Relaxed surfaces of NaY2Al7C7 (P-3m1)

Miller indices refer to the conventional cell with roughly a = 3.4 Å, c = 42.9 Å. A slab's termination, or an adsorbate's site, needn't be the most stable one. Unless it was free, the lattice is the bulk crystal's, which may come from another functional.

A (0001) slab (28 Al, 28 C, 4 Na and 8 Y atoms), relaxed in r2SCAN with the first 54 atoms held:
68
Lattice="3.4235 0 0 0 5.9297 0 0 0 58.192" pbc="T T F"
C 1.712 0.988 12.437
C 0 3.953 12.437
Y 0 0 14.058
Y 1.712 2.965 14.058
C 0 1.977 15.671
C 1.712 4.941 15.671
Al 1.712 0.988 16.373
Al 0 3.953 16.373
C 1.712 0.988 18.373
Al 0 1.977 18.373
C 0 3.953 18.373
Al 1.712 4.941 18.373
Al 1.712 0.988 20.373
Al 0 3.953 20.373
C 0 1.977 21.076
C 1.712 4.941 21.076
Y 0 0 22.691
Y 1.712 2.965 22.691
C 1.712 0.988 24.305
C 0 3.953 24.305
Al 0 1.977 25.008
Al 1.712 4.941 25.008
Al 1.712 0.988 27.008
C 0 1.977 27.008
Al 0 3.953 27.008
C 1.712 4.941 27.008
Al 0 1.977 29.008
Al 1.712 4.941 29.008
C 1.712 0.988 29.71
C 0 3.953 29.71
Y 0 0 31.323
Y 1.712 2.965 31.323
C 0 1.977 32.944
C 1.712 4.941 32.944
Al 1.712 0.988 33.648
Al 0 3.953 33.648
Al 0 1.977 35.489
Al 1.712 4.941 35.489
C 1.712 0.988 35.685
C 0 3.953 35.685
Na 0 0 37.731
Na 1.712 2.965 37.731
C 0 1.977 39.777
C 1.712 4.941 39.777
Al 1.712 0.988 39.973
Al 0 3.953 39.973
Al 0 1.977 41.814
Al 1.712 4.941 41.814
C 1.712 0.988 42.518
C 0 3.953 42.518
Y 0 0 44.137
Y 1.712 2.965 44.137
C 0 1.977 45.755
C 1.712 4.941 45.755
Na 0 0.142 7.94
C 1.712 4.96 9.642
C 0 1.947 9.747
Al 0 3.895 9.73
Al 1.712 1.026 9.96
Al 1.712 4.912 11.702
Al 0 2.001 11.754
Al 1.712 0.964 46.438
Al 0 3.982 46.49
Al 0 1.939 48.232
C 1.712 1.019 48.445
C 0 3.935 48.55
Al 1.712 5 48.462
Na 1.712 2.824 50.25

A (10-10) slab (56 Al, 56 C, 8 Na and 16 Y atoms), relaxed in r2SCAN:
136
Lattice="3.4235 0 0 0 42.892 0 0 0 28.1476" pbc="T T F"
C 1.712 25.685 7.781
Al 1.712 27.602 7.905
C 1.712 8.464 7.983
Al 1.712 10.375 7.991
Al 1.712 23.778 7.955
C 1.712 38.512 7.997
Al 1.712 40.404 7.996
C 0 22.913 8.643
C 0 28.384 8.636
Al 0 8.491 8.75
C 0 11.278 8.665
Al 0 25.764 8.69
C 0 41.364 8.691
Al 0 38.486 8.755
Y 1.712 12.896 9.493
Y 1.712 42.865 9.528
Y 1.712 21.305 9.577
Y 1.712 30.033 9.575
Na 1.712 6.43 9.731
Na 1.712 36.436 9.752
Al 0 10.518 10.609
C 0 14.365 10.614
Al 0 23.699 10.584
Al 0 40.491 10.611
C 0 1.634 10.684
Al 0 3.687 10.731
Al 0 17.627 10.75
C 0 19.714 10.7
C 0 25.708 10.68
Al 0 27.706 10.654
C 0 31.643 10.652
Al 0 33.711 10.726
C 0 8.433 10.772
C 0 38.427 10.788
C 1.712 4.264 11.423
Al 1.712 15.185 11.374
C 1.712 34.271 11.435
C 1.712 17.188 11.544
C 1.712 28.506 11.535
Al 1.712 2.124 11.646
C 1.712 11.232 11.602
C 1.712 23.056 11.555
Al 1.712 25.556 11.639
Al 1.712 32.151 11.644
C 1.712 41.223 11.609
Al 1.712 8.701 11.698
Al 1.712 38.681 11.729
Al 1.712 19.21 11.759
Y 0 12.91 12.5
Na 0 6.452 12.577
Y 0 21.501 12.603
Y 0 29.978 12.641
Na 0 36.4 12.604
Y 0 42.782 12.574
Al 1.712 4.141 13.469
Al 1.712 16.843 13.547
Al 1.712 27.733 13.502
Al 1.712 34.096 13.512
C 1.712 1.608 13.595
Al 1.712 10.588 13.57
C 1.712 14.6 13.621
C 1.712 19.929 13.626
C 1.712 25.737 13.616
C 1.712 31.646 13.598
Al 1.712 40.575 13.63
C 1.712 8.535 13.708
Al 1.712 23.758 13.655
C 1.712 38.536 13.734
C 0 4.356 14.414
C 0 34.357 14.44
Al 0 2.317 14.518
C 0 11.246 14.549
C 0 17.155 14.531
Al 0 19.134 14.493
C 0 22.963 14.522
C 0 28.292 14.527
Al 0 8.796 14.636
Al 0 15.159 14.646
Al 0 26.049 14.601
Al 0 32.304 14.578
C 0 41.284 14.553
Al 0 38.751 14.678
Na 1.712 6.492 15.544
Y 1.712 12.914 15.506
Y 1.712 21.391 15.545
Y 1.712 0.11 15.574
Y 1.712 29.982 15.648
Na 1.712 36.44 15.571
Al 0 4.211 16.419
Al 0 23.682 16.389
Al 0 34.191 16.45
C 0 1.669 16.538
Al 0 10.741 16.503
Al 0 17.336 16.509
C 0 31.66 16.545
Al 0 40.767 16.502
C 0 14.386 16.613
C 0 19.836 16.592
C 0 25.703 16.603
C 0 8.621 16.713
C 0 38.628 16.724
Al 0 27.707 16.773
C 1.712 4.465 17.36
Al 1.712 9.181 17.422
C 1.712 23.178 17.448
Al 1.712 25.265 17.398
C 1.712 34.459 17.376
Al 1.712 39.205 17.416
Al 1.712 2.401 17.537
C 1.712 11.249 17.495
Al 1.712 15.186 17.494
C 1.712 17.184 17.468
C 1.712 28.527 17.533
Al 1.712 32.374 17.538
C 1.712 41.258 17.463
Al 1.712 19.193 17.563
Na 0 6.456 18.396
Na 0 36.462 18.417
Y 0 0.027 18.62
Y 0 12.859 18.573
Y 0 21.587 18.571
Y 0 29.996 18.654
Al 1.712 4.406 19.392
Al 1.712 34.401 19.398
C 1.712 1.528 19.457
C 1.712 14.508 19.511
Al 1.712 17.128 19.458
C 1.712 19.979 19.505
C 1.712 31.614 19.482
Al 0 2.488 20.152
C 0 4.38 20.151
Al 0 15.29 20.243
Al 0 19.114 20.193
Al 0 32.517 20.157
C 0 34.428 20.165
C 0 17.207 20.367

A (0001) slab (14 Al, 14 C, 2 Na and 4 Y atoms), relaxed in r2SCAN with the first 26 atoms held:
34
Lattice="3.4235 0 0 -1.7117 2.9648 0 0 0 56.1458" pbc="T T F"
Y 0 0 12.009
C 0 1.977 13.628
Al 1.712 0.988 14.332
Al 0 1.977 16.173
C 1.712 0.988 16.369
Na 0 0 18.415
C 0 1.977 20.461
Al 1.712 0.988 20.656
Al 0 1.977 22.498
C 1.712 0.988 23.202
Y 0 0 24.822
C 0 1.977 26.435
Al 1.712 0.988 27.138
C 1.712 0.988 29.138
Al 0 1.977 29.138
Al 1.712 0.988 31.138
C 0 1.977 31.841
Y 0 0 33.455
C 1.712 0.988 35.07
Al 0 1.977 35.772
Al 1.712 0.988 37.773
C 0 1.977 37.773
Al 0 1.977 39.773
C 1.712 0.988 40.475
Y 0 0 42.088
C 0 1.977 43.708
Al 1.712 0.988 7.521
C 0 1.977 7.671
Al 0 1.977 9.662
C 1.712 0.988 10.489
Al 1.712 0.988 44.352
Al 0 1.977 46.115
C 1.712 0.988 46.412
Na 0 0 48.262

A (0001) slab (14 Al, 14 C, 2 Na and 4 Y atoms), relaxed in r2SCAN with the first 26 atoms held:
34
Lattice="3.4235 0 0 -1.7117 2.9648 0 0 0 56.1458" pbc="T T F"
Y 0 0 12.009
C 0 1.977 13.628
Al 1.712 0.988 14.332
Al 0 1.977 16.173
C 1.712 0.988 16.369
Na 0 0 18.415
C 0 1.977 20.461
Al 1.712 0.988 20.656
Al 0 1.977 22.498
C 1.712 0.988 23.202
Y 0 0 24.822
C 0 1.977 26.435
Al 1.712 0.988 27.138
C 1.712 0.988 29.138
Al 0 1.977 29.138
Al 1.712 0.988 31.138
C 0 1.977 31.841
Y 0 0 33.455
C 1.712 0.988 35.07
Al 0 1.977 35.772
Al 1.712 0.988 37.773
C 0 1.977 37.773
Al 0 1.977 39.773
C 1.712 0.988 40.475
Y 0 0 42.088
C 0 1.977 43.708
Al 1.712 0.988 7.523
C 0 1.977 7.672
Al 0 1.977 9.663
C 1.712 0.988 10.489
Al 1.712 0.988 44.372
Al 0 1.977 46.159
C 1.712 0.988 46.426
Na 0 0 48.348

A (01-13) slab (56 Al, 56 C, 8 Na and 16 Y atoms), relaxed in r2SCAN with the first 81 atoms held:
136
Lattice="3.4235 0 0 -1.7117 43.8045 0 0 0 30.4456" pbc="T T F"
Al 1.712 26.23 11.927
C 0 11.361 11.982
Y 0 30.656 12.018
Al 1.712 34.936 12.14
C 0 20.221 12.164
Al 0 39.527 12.197
Y 0 0 12.32
Al 1.712 4.278 12.442
Al 0 8.868 12.499
C 1.712 23.583 12.476
Y 1.712 13.148 12.621
Al 0 17.575 12.712
C 1.712 32.443 12.657
C 1.712 1.786 12.959
C 0 35.328 13.068
C 0 14.928 13.261
Al 1.712 19.734 13.274
C 0 4.67 13.37
Al 1.712 28.59 13.456
Al 0 33.334 13.482
Na 1.712 37.532 13.62
C 1.712 17.775 13.68
Al 0 2.676 13.783
Y 0 22.203 13.771
Al 0 41.731 13.759
Na 1.712 6.874 13.922
C 1.712 26.631 13.862
Al 0 11.073 14.061
Al 1.712 15.817 14.086
C 0 39.737 14.173
Al 1.712 24.673 14.268
C 0 29.478 14.281
C 0 9.078 14.474
C 1.712 42.621 14.584
Al 0 26.832 14.83
C 1.712 11.963 14.885
Y 1.712 31.258 14.921
Al 0 35.538 15.043
C 1.712 20.823 15.067
Al 1.712 40.129 15.101
Y 1.712 0.602 15.223
Al 0 4.88 15.345
Al 1.712 9.47 15.402
C 0 24.185 15.379
Y 0 13.75 15.524
Al 1.712 18.177 15.616
C 0 33.045 15.56
C 0 2.388 15.862
C 1.712 35.93 15.971
C 1.712 15.53 16.164
Al 0 20.336 16.177
C 1.712 5.272 16.273
Al 0 29.192 16.359
Al 1.712 33.936 16.385
Na 0 38.134 16.523
C 0 18.377 16.583
Al 1.712 3.278 16.687
Y 1.712 22.805 16.674
Al 1.712 42.333 16.662
Na 0 7.476 16.825
C 0 27.233 16.765
Al 1.712 11.675 16.964
Al 0 16.419 16.989
C 1.712 40.339 17.076
Al 0 25.275 17.171
C 1.712 30.08 17.184
C 1.712 9.68 17.377
C 0 43.223 17.487
Al 1.712 27.434 17.733
C 0 12.565 17.789
Y 0 31.86 17.824
Al 1.712 36.14 17.946
C 0 21.425 17.97
Al 0 40.731 18.004
Y 0 1.204 18.126
Al 1.712 5.482 18.248
Al 0 10.072 18.305
C 1.712 24.788 18.282
Y 1.712 14.352 18.427
Al 0 18.779 18.519
C 1.712 33.648 18.463
Al 1.712 27.358 7.952
C 1.712 25.452 8.179
C 0 28.326 8.464
Al 1.712 23.613 8.741
Y 1.712 30.111 9.029
Al 0 25.617 9.071
Al 0 34.048 9.504
C 0 22.969 9.599
C 0 31.893 9.782
C 1.712 34.62 10.129
Na 0 7.218 10.309
Na 0 37.403 10.319
Al 0 28.014 10.557
Al 1.712 32.623 10.643
Y 1.712 21.484 10.83
C 0 26.05 11.007
Al 1.712 41.115 11.077
C 1.712 28.919 11.316
C 1.712 39.192 11.317
Al 1.712 10.462 11.367
Al 0 24.065 11.399
C 1.712 8.538 11.585
C 0 42.073 11.687
C 1.712 2.938 18.798
C 0 36.496 18.811
Al 1.712 20.947 19.043
C 0 5.838 19.143
C 0 16.081 19.127
Al 0 34.579 19.077
C 1.712 18.956 19.437
Al 0 43.007 19.488
Al 0 3.826 19.624
Y 0 23.535 19.612
Al 0 12.386 19.792
Na 1.712 38.351 19.779
Al 1.712 16.996 19.889
Na 1.712 8.177 20.048
C 0 40.993 20.004
C 0 10.396 20.308
C 1.712 43.695 20.333
Al 1.712 41.588 20.62
C 1.712 13.105 20.659
C 1.712 22.026 20.85
Al 1.712 11.004 20.971
Y 1.712 1.673 21.132
Al 0 6.138 21.124
Y 0 14.908 21.417
Al 1.712 19.423 21.366
C 0 3.344 21.692
Al 0 21.404 21.714
C 1.712 6.25 21.906
C 1.712 16.67 21.976
Al 1.712 4.363 22.197
C 0 19.558 22.262
Al 0 17.655 22.48

A (01-12) slab (56 Al, 56 C, 8 Na and 16 Y atoms), relaxed in r2SCAN with the first 72 atoms held:
136
Lattice="3.4235 0 0 0 43.2999 0 0 0 29.7569" pbc="T T F"
C 0 4.589 11.834
Al 1.712 26.197 11.84
Al 0 17.509 12.043
C 1.712 39.117 12.049
Al 0 2.571 12.113
C 1.712 23.52 12.21
Y 0 30.607 12.228
C 0 14.832 12.413
Na 1.712 6.751 12.533
Al 1.712 34.87 12.636
Al 1.712 19.625 12.748
C 0 41.967 12.653
Al 0 10.931 12.953
C 1.712 17.644 13.022
C 1.712 32.348 12.985
Al 0 39.446 13.001
C 0 8.914 13.232
Al 1.712 15.663 13.296
Y 1.712 0.406 13.41
Y 0 22.056 13.41
Al 1.712 28.449 13.524
C 0 35.198 13.588
Al 0 4.666 13.819
C 1.712 11.764 13.835
C 1.712 26.468 13.798
Al 0 33.181 13.867
Al 1.712 24.487 14.072
C 0 2.145 14.167
Al 1.712 9.242 14.184
Na 1.712 37.361 14.287
C 0 29.28 14.407
Y 0 13.504 14.592
C 1.712 20.592 14.61
Al 0 41.54 14.707
C 1.712 4.995 14.771
Al 0 26.603 14.777
Al 1.712 2.977 15.05
Al 1.712 17.915 14.98
C 0 39.523 14.986
C 0 23.926 15.147
Y 1.712 31.013 15.165
C 1.712 15.238 15.35
Na 0 7.157 15.47
Al 0 35.276 15.573
C 1.712 42.373 15.59
Al 0 20.031 15.685
Al 1.712 11.337 15.89
C 0 32.754 15.922
Al 1.712 39.852 15.938
C 0 18.05 15.959
C 1.712 9.32 16.168
Al 0 16.069 16.233
Y 0 0.812 16.347
Y 1.712 22.462 16.347
Al 0 28.855 16.461
C 1.712 35.604 16.525
C 0 26.874 16.735
Al 1.712 5.072 16.756
C 0 12.17 16.772
Al 1.712 33.587 16.804
Al 0 24.893 17.009
C 1.712 2.551 17.104
Al 0 9.648 17.121
Na 0 37.767 17.224
C 1.712 29.686 17.344
Y 1.712 13.911 17.529
C 0 20.998 17.547
Al 1.712 41.946 17.644
C 0 5.401 17.708
Al 1.712 27.009 17.714
Al 0 18.321 17.917
C 1.712 39.929 17.923
Al 1.712 27.58 7.953
C 1.712 25.664 8.053
Al 1.712 23.79 8.494
C 0 28.51 8.529
Na 0 7.794 8.738
Al 0 25.776 8.952
Al 0 40.839 9.126
Y 1.712 30.252 9.215
C 0 23.085 9.305
C 0 38.947 9.264
C 1.712 41.848 9.712
Al 0 34.122 9.917
Al 1.712 38.973 10.049
C 0 31.998 10.08
C 1.712 8.623 10.302
Al 1.712 10.566 10.289
Y 0 0.132 10.381
Y 1.712 21.523 10.435
Al 0 28.066 10.596
C 1.712 34.679 10.619
C 0 11.456 10.904
C 0 26.079 10.912
Al 1.712 32.658 10.997
Na 0 36.901 11.046
Al 1.712 4.042 11.122
C 1.712 1.947 11.249
Al 0 24.067 11.17
Al 0 8.793 11.265
C 1.712 28.924 11.413
Y 1.712 13.22 11.58
C 0 20.141 11.7
Al 1.712 41.162 11.733
Al 0 3.356 18.024
C 1.712 24.377 18.057
Y 0 31.298 18.177
C 0 15.593 18.344
Al 1.712 35.724 18.492
C 0 42.571 18.508
Al 1.712 20.451 18.587
Al 0 40.476 18.635
Na 1.712 7.617 18.71
Al 0 11.86 18.76
C 1.712 18.439 18.845
C 1.712 33.062 18.853
C 0 9.838 19.138
Al 1.712 16.452 19.161
Y 0 22.995 19.322
Y 1.712 1.086 19.376
Al 0 33.952 19.467
C 0 35.895 19.455
Al 0 5.545 19.708
C 1.712 12.52 19.677
Al 1.712 10.396 19.839
C 0 2.67 20.045
C 1.712 5.571 20.493
Y 0 14.266 20.542
C 1.712 21.432 20.452
Al 1.712 3.679 20.63
Al 1.712 18.742 20.805
Na 1.712 36.724 21.018
C 1.712 16.008 21.228
Al 0 20.728 21.263
C 0 18.854 21.704
Al 0 16.938 21.804
